Relaxed structures from a DFT study of one H2O molecule in hydrogenated amorphous carbon (a-C:H) with 36% H (modelled as C96H54)

They can include metastable forms, forms that only their symmetry keeps from distorting, and reference structures, such as a clean host or a free molecule. Many lattices were held, and may come from another functional. Learned potentials proposed many of the starting structures, and made any amorphous part.

A cell of the film with one added H2O (96 C, 56 H and 1 O atoms), relaxed in r2SCAN+rVV10:
153
Lattice="10.7473 0.3536 -0.4012 0.3643 10.5451 0.0131 -0.4098 0.0125 10.3852" pbc="T T T"
C 9.972 5.804 -0.063
H 1.184 2.844 -0.004
C 7.705 5.81 0.25
C 3.369 7.9 0.188
C 0.416 7.99 0.196
C 9.771 10.34 0.171
H 3.516 2.206 0.304
H 5.826 2.446 0.316
C 6.388 5.493 0.258
C 8.066 8.326 0.375
H 1.204 4.96 0.462
H 10.531 1.606 0.572
H 3.82 3.912 0.626
H 2.605 6.005 0.747
C 10.289 8.075 0.753
C 6.653 8.747 0.785
C 5.45 6.578 0.888
C 9.71 1.033 1.021
H 8.828 1.689 0.984
C 8.263 6.937 1.042
C 9.252 9.118 0.991
C 9.778 6.724 1.128
H 3.243 8.218 1.229
H 6.681 9.722 1.289
H 4.637 6.081 1.427
C 6.188 7.618 1.784
H 4.2 1.333 2.2
C 7.511 7.11 2.303
C 8.881 9.337 2.433
C 9.999 0.8 2.524
C 10.306 6.291 2.475
H 1.639 1.849 2.575
H 3.539 3.703 2.713
H 0.365 5.209 2.814
H 4.875 9.081 2.785
H 7.42 6.192 2.895
H 9.82 1.77 3.004
C 5.526 8.233 3.031
H 5.834 2.824 3.139
C 9.336 10.386 3.139
C 1.766 0.95 3.191
H 10.591 3.861 3.22
C 8.031 8.246 3.166
C 0.71 0.126 3.329
C 4.375 1.238 3.279
H 5.099 0.427 3.41
H 4.451 5.81 3.358
H 8.043 3.792 3.472
H 7.779 2.01 3.563
H 4.911 7.529 3.599
C 3.953 3.676 3.729
C 9.999 6.714 3.734
C 4.996 2.546 3.791
C 6.732 8.667 3.845
C 3.048 0.903 4.018
C 4.659 4.963 3.998
H 1.206 9.777 3.959
H 1.865 3.352 4.113
C 10.08 3.932 4.17
C 9.056 7.77 4.161
C 8.735 3.915 4.296
C 7.684 1.375 4.428
C 8.645 10.726 4.418
H 3.48 10.445 4.479
C 2.782 3.337 4.712
C 10.693 6.158 4.905
C 5.571 5.03 4.969
H 6.15 5.938 5.147
C 6.815 9.203 5.056
C 2.935 1.9 5.231
C 5.454 2.467 5.257
H 2.258 5.294 5.265
C 9.199 8.509 5.289
H 0.809 1.5 5.367
C 10.651 4.638 5.38
C 6.751 1.655 5.53
C 8.204 9.652 5.492
C 8.351 4.2 5.67
H 5.95 9.383 5.694
H 6.37 0.681 5.781
C 2.48 4.373 5.814
H 0.444 8.842 5.772
C 5.74 3.872 5.899
C 1.683 1.521 6.025
C 10.562 8.489 5.95
C 4.271 1.832 6.068
C 0.309 6.711 6.227
H 4.452 0.765 6.26
C 9.471 4.571 6.34
H 10.095 10.802 6.311
H 1.81 0.514 6.445
C 7.171 3.785 6.515
C 1.21 3.966 6.572
H 3.665 5.856 6.725
C 7.378 2.263 6.887
C 3.459 4.812 6.953
C 8.214 10.089 7.037
C 1.502 2.513 7.128
H 5.274 6.657 7.132
C 4.762 4.034 7.152
H 7.393 5.743 7.244
O 3.237 8.982 7.191
C 8.869 1.831 7.325
C 9.543 10.864 7.259
C 4.24 2.582 7.435
H 2.3 9.168 7.365
C 0.777 6.289 7.476
H 8.302 9.112 7.525
H 3.37 8.122 7.633
C 9.834 2.72 7.659
C 7.16 4.757 7.672
C 9.624 4.249 7.814
C 1.166 4.917 7.792
C 7.071 10.753 7.82
C 6.476 1.539 7.925
C 0.003 8.427 7.859
C 2.811 2.461 7.98
C 5.701 4.811 8.204
C 5.353 6.31 8.17
C 10.384 9.894 8.158
C 0.538 2.111 8.296
C 2.608 4.832 8.306
H 2.775 1.438 8.392
C 0.567 7.227 8.426
H 6.431 10.074 8.366
H 0.743 1.065 8.559
C 5.144 2.006 8.569
C 8.308 4.429 8.636
H 6.218 6.847 8.568
H 4.695 1.06 8.906
C 0.216 4.4 8.894
H 8.121 3.419 9.024
C 4.174 6.652 9.003
C 2.524 3.44 9.076
C 3.003 6.012 9.124
H 5.776 8.695 9.059
C 0.997 3.148 9.347
C 5.734 4.294 9.666
H 7.798 8.291 9.673
C 10.576 9.82 9.69
H 6.708 3.839 9.771
C 8.408 5.312 9.841
C 4.948 2.982 9.852
C 0.716 6.882 9.854
H 2.643 8.738 9.921
H 8.566 10.647 9.861
C 5.258 8.753 10.017
H 4.641 9.658 9.982
C 0.12 5.393 10.088
C 3.465 3.153 10.23
C 2.19 6.66 10.238
C 4.378 7.533 10.19
H 0.711 10.077 10.351

A cell of the film with one added H2O (96 C, 56 H and 1 O atoms), relaxed in r2SCAN+rVV10:
153
Lattice="10.7473 0.3536 -0.4012 0.3643 10.5451 0.0131 -0.4098 0.0125 10.3852" pbc="T T T"
C 9.971 5.805 -0.063
H 1.185 2.845 0.003
C 7.702 5.816 0.245
C 3.371 7.917 0.159
C 0.421 7.99 0.201
C 9.775 10.343 0.172
H 3.52 2.212 0.315
H 5.829 2.455 0.321
C 6.385 5.502 0.254
C 8.072 8.332 0.369
H 1.209 4.966 0.466
H 10.541 1.607 0.57
H 3.822 3.921 0.627
H 2.611 6.035 0.759
C 10.294 8.076 0.762
C 6.657 8.755 0.772
C 5.446 6.59 0.881
C 9.713 1.041 1.016
H 8.835 1.701 0.964
C 8.261 6.943 1.036
C 9.255 9.123 0.992
C 9.773 6.723 1.128
H 3.253 8.259 1.192
H 6.682 9.733 1.27
H 4.633 6.101 1.426
C 6.187 7.631 1.774
H 4.205 1.329 2.202
C 7.508 7.119 2.295
C 8.88 9.343 2.432
C 9.988 0.819 2.523
H 1.675 1.834 2.517
C 10.286 6.277 2.477
H 3.528 3.703 2.721
H 1.643 7.772 2.749
H 0.335 5.185 2.816
H 4.868 9.085 2.783
H 7.41 6.2 2.885
H 9.79 1.788 2.997
C 5.526 8.24 3.022
H 5.828 2.829 3.141
C 9.331 10.396 3.136
C 1.767 0.963 3.178
H 10.597 3.843 3.229
C 8.031 8.25 3.162
C 0.695 0.165 3.348
C 4.374 1.238 3.282
H 5.098 0.427 3.42
H 4.401 5.821 3.389
O 2.293 7.482 3.41
H 8.045 3.792 3.475
H 7.771 2.013 3.563
H 4.903 7.535 3.578
C 3.945 3.674 3.736
C 9.985 6.706 3.737
C 4.992 2.547 3.794
C 6.73 8.672 3.839
C 3.044 0.904 4.015
C 4.643 4.967 4.007
H 1.185 9.85 4.023
H 1.859 3.338 4.123
H 1.748 7.02 4.069
C 10.082 3.922 4.176
C 9.053 7.772 4.159
C 8.736 3.912 4.299
C 7.682 1.379 4.429
C 8.646 10.732 4.418
H 3.466 10.436 4.455
C 2.778 3.327 4.721
C 10.688 6.151 4.906
C 5.563 5.03 4.971
C 6.817 9.207 5.05
C 2.936 1.889 5.238
H 6.134 5.942 5.154
C 5.454 2.467 5.259
H 2.26 5.279 5.269
C 9.199 8.512 5.286
H 0.815 1.465 5.387
C 10.651 4.629 5.384
C 6.75 1.656 5.532
C 8.205 9.656 5.49
C 8.351 4.199 5.672
H 5.954 9.393 5.687
H 6.372 0.682 5.782
C 2.479 4.361 5.822
H 0.449 8.84 5.787
C 5.739 3.872 5.899
C 1.691 1.504 6.041
C 10.559 8.486 5.955
C 4.273 1.83 6.072
C 0.302 6.707 6.231
H 4.466 0.763 6.261
C 9.471 4.568 6.344
H 10.1 10.8 6.317
H 1.822 0.497 6.475
C 7.171 3.785 6.516
C 1.21 3.958 6.578
H 3.659 5.85 6.731
C 7.378 2.264 6.888
C 3.457 4.807 6.958
C 8.213 10.089 7.035
C 1.504 2.504 7.137
H 5.265 6.651 7.122
C 4.762 4.032 7.155
H 7.393 5.743 7.245
C 8.87 1.83 7.328
C 9.544 10.862 7.261
C 4.242 2.579 7.441
C 0.778 6.285 7.478
H 8.299 9.111 7.52
C 9.835 2.718 7.664
C 7.159 4.757 7.672
C 9.624 4.247 7.818
C 1.167 4.914 7.796
C 7.074 10.755 7.822
C 6.478 1.541 7.927
C -0.001 8.422 7.863
C 2.812 2.459 7.988
C 5.7 4.812 8.203
C 5.348 6.31 8.161
C 10.379 9.886 8.161
C 0.538 2.107 8.305
C 2.608 4.831 8.311
H 2.776 1.438 8.408
C 0.566 7.226 8.426
H 6.446 10.077 8.382
H 0.741 1.061 8.571
C 5.148 2.009 8.576
C 8.307 4.429 8.637
H 6.215 6.848 8.554
H 4.704 1.063 8.92
C 0.217 4.399 8.899
H 8.119 3.42 9.027
C 4.172 6.653 8.992
H 5.791 8.684 9.044
C 2.524 3.44 9.082
C 3.005 6.013 9.123
C 0.997 3.148 9.354
C 5.734 4.3 9.666
H 7.811 8.297 9.668
C 10.577 9.819 9.691
H 6.708 3.846 9.773
C 8.407 5.315 9.84
C 4.949 2.989 9.857
C 0.718 6.883 9.854
H 2.647 8.734 9.865
H 8.571 10.648 9.862
C 5.266 8.753 9.998
H 4.654 9.662 9.96
C 0.122 5.394 10.091
C 3.466 3.158 10.236
C 2.195 6.669 10.235
C 4.38 7.54 10.173
H 0.714 10.078 10.345

A cell of the film with one added H2O (96 C, 56 H and 1 O atoms), relaxed in r2SCAN+rVV10:
153
Lattice="10.7473 0.3536 -0.4012 0.3643 10.5451 0.0131 -0.4098 0.0125 10.3852" pbc="T T T"
C 9.968 5.799 -0.087
H 1.181 2.841 -0.023
C 3.364 7.904 0.142
C 6.383 5.491 0.231
C 7.7 5.807 0.224
C 0.413 7.984 0.174
C 9.769 10.335 0.152
H 3.514 2.205 0.289
H 5.824 2.447 0.298
H 1.203 4.957 0.439
C 8.064 8.323 0.351
H 10.539 1.595 0.557
H 3.818 3.913 0.604
H 2.608 6.012 0.722
C 10.287 8.069 0.731
C 6.65 8.744 0.759
C 5.443 6.577 0.858
C 9.713 1.026 1.003
H 8.835 1.688 0.964
C 8.258 6.932 1.017
C 9.249 9.113 0.969
C 9.773 6.718 1.104
H 3.232 8.243 1.176
H 6.676 9.72 1.261
H 4.629 6.081 1.396
C 6.182 7.615 1.757
H 4.198 1.315 2.182
C 7.505 7.105 2.277
C 8.877 9.329 2.411
C 9.996 0.792 2.507
H 1.647 1.827 2.547
C 10.302 6.285 2.451
H 3.531 3.682 2.693
H 0.36 5.202 2.789
H 4.864 9.07 2.77
H 7.411 6.186 2.867
H 9.816 1.762 2.988
C 5.521 8.224 3.008
H 5.829 2.81 3.119
C 8.026 8.238 3.143
C 9.331 10.378 3.119
C 1.767 0.935 3.173
H 10.589 3.853 3.197
C 0.705 0.117 3.316
C 4.373 1.221 3.262
H 4.44 5.793 3.333
H 5.099 0.412 3.395
H 8.04 3.785 3.449
H 7.778 2.003 3.545
H 4.914 7.512 3.576
C 3.946 3.657 3.709
C 9.995 6.707 3.71
C 4.992 2.531 3.772
C 6.726 8.66 3.822
C 3.048 0.885 4.001
C 4.649 4.948 3.976
H 1.193 9.777 3.96
H 1.858 3.328 4.098
C 10.077 3.925 4.147
C 9.051 7.762 4.138
C 8.732 3.908 4.273
C 7.681 1.366 4.408
C 8.64 10.716 4.398
H 3.481 10.428 4.462
C 2.777 3.317 4.695
C 5.56 5.019 4.948
C 10.693 6.151 4.881
C 6.808 9.192 5.034
H 6.133 5.931 5.126
C 2.934 1.88 5.216
C 5.451 2.455 5.238
H 2.257 5.275 5.239
C 9.192 8.499 5.268
H 0.812 1.462 5.361
C 10.649 4.63 5.357
C 6.748 1.645 5.511
C 8.197 9.642 5.471
C 8.349 4.192 5.646
H 2.716 7.958 5.676
H 5.941 9.359 5.671
H 6.369 0.671 5.761
C 2.478 4.356 5.793
H 0.428 8.854 5.766
C 5.736 3.861 5.877
C 10.554 8.484 5.931
C 1.687 1.495 6.017
C 4.27 1.818 6.051
H 4.456 0.751 6.24
C 0.309 6.707 6.203
C 9.468 4.564 6.317
O 3.33 8.389 6.288
H 10.093 10.793 6.293
H 1.819 0.488 6.447
C 7.168 3.777 6.492
C 1.207 3.953 6.55
H 3.673 5.837 6.698
C 7.376 2.255 6.866
C 3.457 4.797 6.931
C 8.208 10.081 7.015
C 1.5 2.498 7.111
C 4.76 4.021 7.131
H 5.263 6.653 7.103
H 3.128 7.977 7.146
H 7.389 5.736 7.22
C 9.539 10.855 7.238
C 8.866 1.823 7.305
C 4.239 2.57 7.418
C 0.777 6.282 7.453
H 8.295 9.104 7.503
C 9.831 2.712 7.639
C 7.156 4.75 7.648
C 9.621 4.241 7.791
C 1.164 4.909 7.769
C -0.006 8.418 7.839
C 7.069 10.747 7.801
C 6.474 1.533 7.905
C 2.808 2.453 7.963
C 5.348 6.304 8.138
C 10.375 9.882 8.138
C 5.697 4.804 8.179
C 0.535 2.101 8.279
C 2.606 4.825 8.283
H 2.771 1.433 8.383
C 0.564 7.222 8.402
H 6.437 10.069 8.356
H 0.738 1.056 8.544
H 6.214 6.841 8.535
C 5.144 2 8.553
C 8.304 4.423 8.612
H 4.699 1.054 8.896
C 0.213 4.394 8.872
H 8.117 3.413 9.001
C 4.171 6.65 8.969
H 5.784 8.683 9.031
C 2.521 3.435 9.057
C 3 6.01 9.093
C 0.993 3.143 9.327
C 5.731 4.291 9.642
H 7.798 8.288 9.65
H 6.705 3.836 9.748
C 10.572 9.813 9.667
C 4.946 2.98 9.833
C 8.404 5.307 9.816
C 0.712 6.877 9.829
H 8.565 10.646 9.844
H 2.637 8.728 9.856
C 5.259 8.748 9.985
H 4.646 9.656 9.95
C 0.117 5.388 10.065
C 3.462 3.151 10.211
C 2.188 6.66 10.207
C 4.374 7.532 10.155
H 0.708 10.072 10.324

A cell of the film with one added H2O (96 C, 56 H and 1 O atoms), relaxed in r2SCAN+rVV10:
153
Lattice="10.7473 0.3536 -0.4012 0.3643 10.5451 0.0131 -0.4098 0.0125 10.3852" pbc="T T T"
C 3.871 3.192 -0.118
H 1.177 2.833 0.031
C 9.96 5.787 -0.041
C 3.358 7.873 0.167
C 0.4 7.973 0.218
C 9.743 10.319 0.194
C 6.38 5.48 0.272
C 7.695 5.796 0.268
H 3.512 2.301 0.399
H 5.809 2.455 0.354
C 8.058 8.306 0.395
H 3.278 10.05 0.383
O 2.642 0.416 0.538
H 1.192 4.945 0.485
H 10.515 1.581 0.593
H 3.845 4.024 0.599
H 2.598 5.991 0.765
C 10.279 8.057 0.78
C 6.642 8.726 0.793
C 5.436 6.561 0.899
C 9.692 1.01 1.044
H 8.815 1.671 1.014
C 9.236 9.098 1.016
C 8.251 6.919 1.063
C 9.766 6.705 1.152
H 3.211 8.224 1.197
H 6.659 9.707 1.287
H 2.183 0.368 1.4
H 4.624 6.063 1.438
C 6.173 7.601 1.794
H 4.179 1.298 2.242
C 7.493 7.091 2.32
C 9.981 0.773 2.549
C 10.291 6.271 2.499
C 8.862 9.315 2.457
H 3.517 3.663 2.745
H 1.542 1.894 2.773
H 0.353 5.191 2.837
H 4.86 9.066 2.795
H 7.397 6.172 2.909
H 9.819 1.745 3.031
C 5.508 8.215 3.04
H 5.811 2.789 3.17
H 10.575 3.85 3.24
C 8.012 8.223 3.187
C 9.314 10.365 3.164
C 0.689 0.075 3.34
C 1.724 0.939 3.281
C 4.353 1.21 3.319
H 4.435 5.773 3.373
H 5.075 0.397 3.456
H 8.031 3.775 3.494
H 7.763 1.993 3.594
H 4.892 7.505 3.601
C 4.976 2.515 3.828
C 3.931 3.642 3.761
C 9.981 6.689 3.758
C 6.711 8.646 3.861
H 1.203 9.661 3.857
C 4.64 4.932 4.022
C 3.03 0.875 4.069
H 1.846 3.319 4.159
C 10.068 3.907 4.193
C 9.035 7.745 4.183
C 8.722 3.892 4.319
C 8.625 10.705 4.442
C 7.667 1.355 4.455
H 3.463 10.41 4.516
C 2.767 3.304 4.752
C 10.676 6.132 4.928
C 5.554 5.002 4.99
C 6.795 9.182 5.071
H 6.14 5.908 5.158
C 2.923 1.868 5.28
C 5.439 2.443 5.291
H 2.239 5.26 5.288
C 9.178 8.486 5.311
H 0.799 1.445 5.431
C 10.638 4.611 5.405
C 8.182 9.63 5.513
C 6.737 1.633 5.561
C 8.339 4.174 5.692
H 5.932 9.371 5.707
H 6.359 0.66 5.812
C 2.465 4.344 5.844
H 0.423 8.823 5.802
C 5.725 3.849 5.925
C 10.54 8.465 5.974
C 1.678 1.484 6.082
C 4.26 1.81 6.11
H 4.453 0.744 6.303
C 0.287 6.687 6.25
H 10.073 10.779 6.336
C 9.459 4.542 6.364
H 1.808 0.478 6.52
C 7.158 3.764 6.538
C 1.196 3.938 6.601
H 3.647 5.832 6.748
C 7.364 2.244 6.916
C 3.443 4.789 6.977
H 5.257 6.631 7.139
C 8.187 10.069 7.058
C 1.492 2.487 7.173
C 4.749 4.014 7.179
H 7.384 5.725 7.26
C 9.52 10.84 7.282
C 8.855 1.809 7.356
C 4.228 2.564 7.475
C 0.759 6.267 7.498
C 10.723 8.755 7.479
H 8.274 9.092 7.546
C 9.823 2.696 7.692
C 7.149 4.74 7.69
C 9.612 4.227 7.839
C 1.15 4.897 7.815
C 7.049 10.737 7.847
C 6.46 1.525 7.956
C 2.801 2.445 8.026
C 5.691 4.795 8.222
C 5.338 6.29 8.178
C 10.347 9.862 8.178
C 0.528 2.089 8.34
C 2.59 4.814 8.324
C 0.547 7.207 8.445
H 6.421 10.061 8.408
H 2.763 1.432 8.46
H 0.738 1.051 8.62
C 5.133 1.998 8.612
H 6.203 6.828 8.573
C 8.297 4.413 8.656
C 0.203 4.382 8.92
H 4.686 1.057 8.963
H 8.108 3.404 9.046
C 4.159 6.627 9.008
C 2.513 3.437 9.109
C 2.99 5.991 9.133
H 5.801 8.625 9.066
C 0.985 3.137 9.382
C 5.734 4.284 9.684
H 7.799 8.27 9.695
C 10.539 9.799 9.702
H 6.707 3.83 9.789
H 2.622 8.651 9.832
C 4.939 2.99 9.885
C 8.397 5.297 9.861
C 0.7 6.864 9.872
H 4.672 9.635 9.938
H 8.531 10.63 9.895
C 5.262 8.715 10.01
C 0.107 5.377 10.111
C 2.178 6.633 10.247
C 4.37 7.507 10.192
H 0.664 10.072 10.338

A cell of the film with one added H2O (96 C, 56 H and 1 O atoms), relaxed in r2SCAN+rVV10:
153
Lattice="10.7473 0.3536 -0.4012 0.3643 10.5451 0.0131 -0.4098 0.0125 10.3852" pbc="T T T"
C 9.977 5.848 -0.092
H 1.192 2.887 -0.024
C 3.377 7.962 0.127
C 9.781 10.385 0.144
C 6.391 5.545 0.226
C 7.708 5.86 0.216
C 0.427 8.033 0.173
H 3.526 2.254 0.286
H 5.836 2.498 0.294
C 8.078 8.376 0.341
H 1.215 5.008 0.44
H 10.54 1.654 0.541
H 3.828 3.962 0.6
H 2.619 6.081 0.732
C 10.299 8.118 0.733
C 6.663 8.799 0.744
H 8.834 1.739 0.942
C 5.452 6.634 0.853
C 9.716 1.083 0.989
C 8.267 6.986 1.007
C 9.261 9.165 0.964
C 9.779 6.765 1.1
H 3.257 8.309 1.159
H 6.688 9.777 1.242
H 4.638 6.145 1.398
C 6.193 7.674 1.746
H 4.209 1.373 2.174
C 7.514 7.161 2.267
C 10.29 6.318 2.448
C 8.887 9.385 2.405
C 9.996 0.859 2.495
H 1.67 1.889 2.51
H 3.536 3.745 2.694
H 1.636 7.776 2.71
H 0.338 5.224 2.786
H 4.874 9.128 2.756
H 7.416 6.243 2.857
H 9.803 1.828 2.971
C 5.532 8.283 2.995
H 5.835 2.872 3.113
C 8.037 8.292 3.134
C 9.339 10.437 3.109
C 1.772 1.007 3.155
H 10.604 3.883 3.203
C 0.705 0.2 3.313
C 4.38 1.281 3.254
H 5.104 0.47 3.389
H 4.41 5.862 3.359
O 2.297 7.502 3.368
H 7.776 2.054 3.534
H 8.051 3.83 3.45
H 4.909 7.578 3.549
C 3.952 3.716 3.709
C 9.991 6.747 3.708
C 4.999 2.59 3.767
C 6.736 8.715 3.811
C 3.051 0.947 3.987
C 4.652 5.009 3.979
H 1.77 7.041 4.04
H 1.199 9.874 3.972
H 1.866 3.382 4.096
C 10.089 3.964 4.15
C 9.059 7.814 4.131
C 8.744 3.953 4.273
C 7.688 1.421 4.4
H 3.474 10.478 4.427
C 8.652 10.773 4.39
C 2.785 3.37 4.693
C 5.57 5.073 4.944
C 10.695 6.193 4.877
C 6.824 9.249 5.022
H 6.144 5.983 5.125
C 2.943 1.932 5.21
C 5.461 2.509 5.232
H 2.267 5.322 5.242
C 9.206 8.554 5.259
H 0.821 1.508 5.359
C 10.658 4.673 5.357
C 6.757 1.698 5.504
C 8.211 9.698 5.462
C 8.359 4.241 5.645
H 5.961 9.434 5.66
H 6.379 0.724 5.754
C 2.486 4.404 5.795
H 0.455 8.882 5.758
C 5.746 3.914 5.872
C 10.565 8.528 5.927
C 1.697 1.546 6.013
C 4.279 1.872 6.044
H 4.472 0.805 6.233
C 0.31 6.749 6.202
C 9.478 4.61 6.317
H 10.106 10.842 6.289
H 1.827 0.54 6.448
C 7.178 3.827 6.488
C 1.217 4.001 6.55
H 3.667 5.893 6.704
C 7.385 2.305 6.86
C 3.464 4.849 6.931
C 8.22 10.132 7.007
C 1.511 2.546 7.109
C 4.769 4.074 7.127
H 5.272 6.694 7.094
C 9.186 0.359 7.221
H 7.4 5.785 7.217
C 8.877 1.872 7.301
C 4.248 2.621 7.413
C 0.784 6.328 7.45
H 8.305 9.153 7.492
C 9.841 2.76 7.637
C 7.166 4.799 7.645
C 6.716 0.252 7.781
C 9.631 4.289 7.791
C 1.174 4.957 7.769
C 0.004 8.464 7.835
C 6.484 1.584 7.899
C 2.819 2.502 7.96
C 5.355 6.353 8.133
C 10.386 9.929 8.133
C 5.707 4.855 8.175
C 0.545 2.149 8.277
C 2.615 4.873 8.284
H 2.783 1.481 8.38
C 0.573 7.269 8.398
H 6.453 10.119 8.354
H 0.747 1.104 8.543
C 5.155 2.051 8.549
H 6.222 6.891 8.526
C 8.314 4.472 8.61
H 4.71 1.106 8.892
C 0.224 4.442 8.872
H 8.126 3.462 9
C 4.179 6.695 8.965
H 5.799 8.727 9.017
C 2.531 3.482 9.055
C 3.012 6.056 9.096
C 1.004 3.19 9.326
C 5.74 4.343 9.639
H 7.818 8.341 9.64
H 6.714 3.889 9.746
C 10.584 9.862 9.663
C 4.956 3.031 9.829
C 8.413 5.358 9.811
C 0.725 6.926 9.826
H 2.654 8.776 9.829
H 8.576 10.69 9.834
H 4.661 9.705 9.931
C 5.273 8.797 9.969
C 0.129 5.437 10.064
C 4.386 7.583 10.144
C 3.473 3.2 10.209
C 2.201 6.713 10.206
H 0.721 10.119 10.319

A cell of the film with one added H2O (96 C, 56 H and 1 O atoms), relaxed in r2SCAN+rVV10:
153
Lattice="10.3163 0.1272 0.0438 0.1271 10.4999 -0.0639 0.0438 -0.0637 10.2282" pbc="T T T"
C 4.46 6.597 0.028
C 3.778 0.33 0.099
C 6.367 8.515 0.092
C 8.228 10.041 0.137
C 9.697 10.378 0.24
C 5.035 4.101 0.254
H 9.646 0.955 0.444
H 3.884 7.4 0.494
H 6.404 1.628 0.551
C 0.979 8.387 0.747
H 8.818 2.929 0.911
C 2.277 9.189 0.857
C 4.743 0.369 1.038
H 3.824 2.571 0.969
C 4.48 5.416 0.977
C 8.82 6.758 1.047
C 7.798 5.583 1.216
C 5.618 1.604 1.305
C 4.81 2.927 1.28
C 2.981 5.205 1.306
C 10.182 6.311 1.414
C 6.546 6.44 1.435
C 0.975 6.957 1.396
H 0.269 1.735 1.516
C 10.225 9.571 1.465
C 6.492 9.005 1.564
C 7.784 9.942 1.599
H 7.244 3.028 1.655
H 0.282 4.084 1.692
C 5.15 9.671 1.813
C 8.308 3.093 1.866
C 5.346 5.837 2.081
C 2.183 6.378 2.079
C 10.038 5.035 2.2
C 8.44 7.661 2.201
C 8.919 9.066 2.165
C 2.733 9.537 2.21
H 2.334 3.275 2.331
C 8.483 4.587 2.299
H 2.889 7.184 2.264
C 6.927 7.689 2.261
H 4.847 6.73 2.441
C 10.244 1.494 2.533
C 3.05 4.099 2.454
C 4.126 9.142 2.496
C 7.588 0.686 2.635
C 6.253 1.352 2.636
C 0.467 10.383 2.61
C 4.462 3.537 2.656
C 8.706 1.875 2.787
H 8.818 7.19 3.11
C 1.873 10.111 3.054
H 0.505 1.948 3.209
C 5.271 4.828 3.237
H 4.308 8.307 3.167
H 8.986 9.299 3.222
H 6.566 7.611 3.298
C 0.346 5.215 3.523
C 1.757 5.817 3.484
H 7.678 0.18 3.6
H 10.233 10.226 3.559
C 5.592 1.632 3.778
C 4.43 2.52 3.772
C 7.991 4.705 3.789
C 2.832 4.81 3.81
H 4.049 6.544 3.855
H 10.042 6.149 3.971
C 4.191 5.503 4.146
H 8.179 5.732 4.078
H 6.413 3.375 4.232
C 6.47 4.452 4.196
H 1.77 6.651 4.19
C 8.663 2.253 4.314
C 0.124 4.026 4.377
C 2.29 10.296 4.497
H 3.208 0.115 4.565
C 8.969 3.775 4.614
H 9.499 1.685 4.751
C 3.551 2.653 4.785
C 2.547 3.773 4.888
H 1.572 0.589 5.037
C 1.117 3.352 4.96
H 6.328 0.119 5.053
C 6.214 1.203 5.085
H 4.177 8.419 5.205
H 8.868 8.731 5.202
C 7.501 1.955 5.3
C 2.162 9.03 5.294
H 9.115 6.573 5.402
C 4.75 5.532 5.539
H 7.256 9.397 5.512
H 3.585 1.974 5.635
H 0.906 2.496 5.602
C 5.957 4.925 5.623
C 3.183 8.197 5.598
H 1.167 8.786 5.676
H 5.56 1.424 5.934
H 2.756 4.248 5.866
C 8.073 8.825 5.95
C 8.256 6.419 6.045
C 8.71 3.84 6.127
C 7.675 2.748 6.362
C 7.585 7.495 6.422
H 1.043 5.48 6.488
H 9.646 3.605 6.638
C 3.098 7.115 6.565
C 4.006 6.082 6.672
C 8.145 5.139 6.772
C 6.624 4.732 7
H 8.565 10.539 7.236
C 0.922 6.236 7.26
H 5.697 8.004 7.337
C 8.53 9.444 7.266
C 6.816 3.277 7.396
C 1.923 7.178 7.474
H 9.525 9.068 7.514
H 9.583 1.772 7.73
C 6.707 7.707 7.653
H 4.013 4.29 7.804
O 0.168 1.798 8.013
C 4.276 5.35 7.975
H 2.481 10.061 7.994
C 8.912 5.476 8.068
C 10.079 6.432 8.062
H 3.776 8.924 8.236
C 7.449 8.955 8.25
C 5.871 5.299 8.262
H 6.718 9.774 8.307
H 9.326 4.534 8.453
C 1.815 8.107 8.53
C 2.798 9.225 8.646
H 0.309 1.101 8.669
C 6.653 3.044 8.701
C 6.589 6.555 8.722
C 7.967 6.064 9.12
C 10.002 7.324 9.131
H 6.967 2.107 9.153
C 3.603 5.786 9.265
C 6.284 4.271 9.511
H 1.962 4.391 9.54
C 0.791 7.964 9.479
H 3.724 1.113 9.637
H 10.298 10.068 9.559
H 4.339 3.765 9.737
C 7.815 8.643 9.697
C 8.685 7.266 9.843
H 5.732 9.114 9.782
H 7.611 0.262 9.877
H 8.423 4.133 9.929
C 2.676 5.08 9.993
C 2.989 9.683 10.047
C 7.659 4.893 10.07
C 5.985 6.994 10.154
